Relaxed surfaces of ZrV2O7 (Pa-3)

Miller indices refer to the conventional cell with roughly a = 8.9 Å. A slab's termination, or an adsorbate's site, needn't be the most stable one. Unless it was free, the lattice is the bulk crystal's, which may come from another functional.

A (100) slab (28 O, 8 V and 4 Zr atoms), relaxed in RPBE with the first 16 atoms held:
40
Lattice="9.0456 0 0 0 9.0456 0 0 0 24.8399" pbc="T T F"
O 6.387 3.72 10.733
O 7.181 8.243 10.733
O 8.471 1.864 10.961
O 5.097 6.387 10.961
V 8.017 3.494 11.187
V 5.551 8.017 11.187
O 3.72 3.948 12.023
O 0.803 8.471 12.023
O 8.243 3.948 12.817
O 5.326 8.471 12.817
V 3.494 3.494 13.653
V 1.029 8.017 13.653
O 3.948 1.864 13.878
O 0.575 6.387 13.878
O 1.864 3.72 14.107
O 2.659 8.243 14.107
O 3.739 0.611 7.597
O 0.784 5.133 7.597
V 3.486 1.059 9.106
V 1.037 5.582 9.106
O 4.025 2.733 9.301
O 0.498 7.256 9.301
O 1.765 0.847 9.502
O 2.758 5.37 9.502
O 0.009 4.513 10.208
O 4.514 9.036 10.208
Zr 4.395 4.465 10.273
Zr 0.128 8.988 10.273
O 4.532 4.513 14.632
Zr 8.918 4.465 14.567
Zr 4.651 8.988 14.567
O 9.036 9.036 14.632
O 6.288 0.847 15.338
O 7.281 5.37 15.338
O 8.547 2.733 15.538
O 5.021 7.256 15.538
V 8.009 1.059 15.733
V 5.56 5.582 15.733
O 8.262 0.611 17.243
O 5.307 5.133 17.243

A (100) slab (28 O, 8 V and 4 Zr atoms), relaxed in RPBE with the first 26 atoms held:
40
Lattice="9.0456 0 0 0 9.0456 0 0 0 24.8399" pbc="T T F"
O 3.739 0.611 6.347
O 0.784 5.133 6.347
V 3.486 1.059 7.856
V 1.037 5.582 7.856
O 4.025 2.733 8.051
O 0.498 7.256 8.051
O 1.765 0.847 8.252
O 2.758 5.37 8.252
O 0.009 4.513 8.958
Zr 4.395 4.465 9.023
Zr 0.128 8.988 9.023
O 4.514 9.036 8.958
O 6.387 3.72 9.483
O 7.181 8.243 9.483
O 8.471 1.864 9.711
O 5.097 6.387 9.711
V 8.017 3.494 9.937
V 5.551 8.017 9.937
O 3.72 3.948 10.773
O 0.803 8.471 10.773
O 8.243 3.948 11.567
O 5.326 8.471 11.567
V 3.494 3.494 12.403
V 1.029 8.017 12.403
O 3.948 1.864 12.628
O 0.575 6.387 12.628
O 1.905 3.809 12.955
O 2.618 8.332 12.955
O 4.593 4.487 13.34
Zr 8.923 4.46 13.324
Zr 4.646 8.983 13.324
O 8.975 9.009 13.34
O 6.263 0.849 14.118
O 7.305 5.372 14.118
O 8.546 2.712 14.263
O 5.023 7.235 14.263
V 7.996 1.043 14.472
V 5.573 5.566 14.472
O 8.283 0.591 15.974
O 5.285 5.113 15.974

A (100) slab with H added as an adsorbate (1 H, 28 O, 8 V and 4 Zr atoms, net moment 1 μB), relaxed in RPBE with the first 26 atoms held:
41
Lattice="9.0456 0 0 0 9.0456 0 0 0 24.8399" pbc="T T F"
O 3.739 0.611 6.347
O 0.784 5.133 6.347
V 3.486 1.059 7.856
V 1.037 5.582 7.856
O 4.025 2.733 8.051
O 0.498 7.256 8.051
O 1.765 0.847 8.252
O 2.758 5.37 8.252
O 0.009 4.513 8.958
Zr 4.395 4.465 9.023
Zr 0.128 8.988 9.023
O 4.514 9.036 8.958
O 6.387 3.72 9.483
O 7.181 8.243 9.483
O 8.471 1.864 9.711
O 5.097 6.387 9.711
V 8.017 3.494 9.937
V 5.551 8.017 9.937
O 3.72 3.948 10.773
O 0.803 8.471 10.773
O 8.243 3.948 11.567
O 5.326 8.471 11.567
V 3.494 3.494 12.403
V 1.029 8.017 12.403
O 3.948 1.864 12.628
O 0.575 6.387 12.628
O 1.904 3.81 12.973
O 2.641 8.342 12.971
O 4.602 4.493 13.341
Zr 8.942 4.491 13.292
Zr 4.606 8.964 13.302
O 8.947 9.019 13.368
O 6.301 0.847 14.091
O 8.537 2.675 14.237
O 7.326 5.365 14.151
O 5.068 7.244 14.28
V 7.995 1.045 14.436
V 5.585 5.56 14.476
O 5.291 5.123 15.987
O 8.289 0.548 16.137
H 8.011 8.712 16.442

A (100) slab with H added as an adsorbate (1 H, 28 O, 8 V and 4 Zr atoms, net moment 1 μB), relaxed in RPBE with the first 26 atoms held:
41
Lattice="9.0456 0 0 0 9.0456 0 0 0 24.8399" pbc="T T F"
O 3.739 0.611 6.347
O 0.784 5.133 6.347
V 3.486 1.059 7.856
V 1.037 5.582 7.856
O 4.025 2.733 8.051
O 0.498 7.256 8.051
O 1.765 0.847 8.252
O 2.758 5.37 8.252
O 0.009 4.513 8.958
Zr 4.395 4.465 9.023
Zr 0.128 8.988 9.023
O 4.514 9.036 8.958
O 6.387 3.72 9.483
O 7.181 8.243 9.483
O 8.471 1.864 9.711
O 5.097 6.387 9.711
V 8.017 3.494 9.937
V 5.551 8.017 9.937
O 3.72 3.948 10.773
O 0.803 8.471 10.773
O 8.243 3.948 11.567
O 5.326 8.471 11.567
V 3.494 3.494 12.403
V 1.029 8.017 12.403
O 3.948 1.864 12.628
O 0.575 6.387 12.628
O 1.884 3.779 12.973
O 2.624 8.312 13.031
Zr 8.988 4.569 13.243
O 8.978 0.018 13.326
O 4.598 4.484 13.342
Zr 4.603 8.945 13.318
O 7.338 5.326 14.141
O 6.221 0.835 14.155
O 5.078 7.209 14.26
V 7.945 0.894 14.537
V 5.597 5.539 14.475
O 8.534 2.787 14.576
H 8.184 3.129 15.42
O 8.244 0.35 16.009
O 5.307 5.087 15.983
